Relaxed surfaces of Hf4BN2 (R-3m)

Miller indices refer to the conventional cell with roughly a = 3.2 Å, c = 31.9 Å. A slab's termination, or an adsorbate's site, needn't be the most stable one. Unless it was free, the lattice is the bulk crystal's, which may come from another functional.

A (0001) slab (1 B, 4 Hf and 2 N atoms), relaxed in RPBE:
7
Lattice="3.3175 0 0 -1.6587 2.873 0 0 0 22.9738" pbc="T T F"
Hf 0 0 7.563
N 0 1.915 8.689
Hf 1.659 0.958 10.151
B 0 0 11.487
Hf 0 1.915 12.822
N 1.659 0.958 14.284
Hf 0 0 15.411

A (0001) slab with H added as an adsorbate (4 B, 1 H, 16 Hf and 8 N atoms), relaxed in RPBE with the first 16 atoms held:
29
Lattice="6.635 0 0 -3.3175 5.7461 0 0 0 22.9738" pbc="T T F"
Hf 0 0 6.313
Hf 3.317 0 6.313
Hf -1.659 2.873 6.313
Hf 1.659 2.873 6.313
N 0 1.915 7.439
N 3.317 1.915 7.439
N -1.659 4.788 7.439
N 1.659 4.788 7.439
Hf 1.659 0.958 8.901
Hf 4.976 0.958 8.901
Hf 0 3.831 8.901
Hf 3.317 3.831 8.901
B 0 0 10.237
B 3.317 0 10.237
B -1.659 2.873 10.237
B 1.659 2.873 10.237
Hf -0.009 1.91 11.572
Hf 3.326 1.91 11.572
Hf -1.659 4.788 11.573
Hf 1.659 4.798 11.572
N 1.659 0.945 13.046
N 4.976 0.958 12.989
N -0.011 3.836 13.046
N 3.328 3.836 13.046
Hf 3.34 0.012 14.157
Hf 6.612 0.012 14.157
Hf 4.976 2.846 14.159
Hf 1.659 2.872 14.153
H -1.659 4.788 15.099

A (0001) slab with H added as an adsorbate (4 B, 1 H, 16 Hf and 8 N atoms), relaxed in RPBE with the first 16 atoms held:
29
Lattice="6.635 0 0 -3.3175 5.7461 0 0 0 22.9738" pbc="T T F"
Hf 0 0 6.313
Hf 3.317 0 6.313
Hf -1.659 2.873 6.313
Hf 1.659 2.873 6.313
N 0 1.915 7.439
N 3.317 1.915 7.439
N -1.659 4.788 7.439
N 1.659 4.788 7.439
Hf 1.659 0.958 8.901
Hf 4.976 0.958 8.901
Hf 0 3.831 8.901
Hf 3.317 3.831 8.901
B 0 0 10.237
B 3.317 0 10.237
B -1.659 2.873 10.237
B 1.659 2.873 10.237
Hf 0.007 1.911 11.569
Hf 3.31 1.911 11.569
Hf -1.659 4.797 11.569
Hf 1.658 4.789 11.605
N 1.658 0.958 12.943
N 4.976 0.939 13.048
N 0.016 3.84 13.048
N 3.301 3.84 13.048
Hf -1.659 2.873 14.124
Hf 0.058 0.035 14.211
Hf 3.257 0.035 14.211
Hf 1.658 2.805 14.211
H 1.658 0.958 15.351
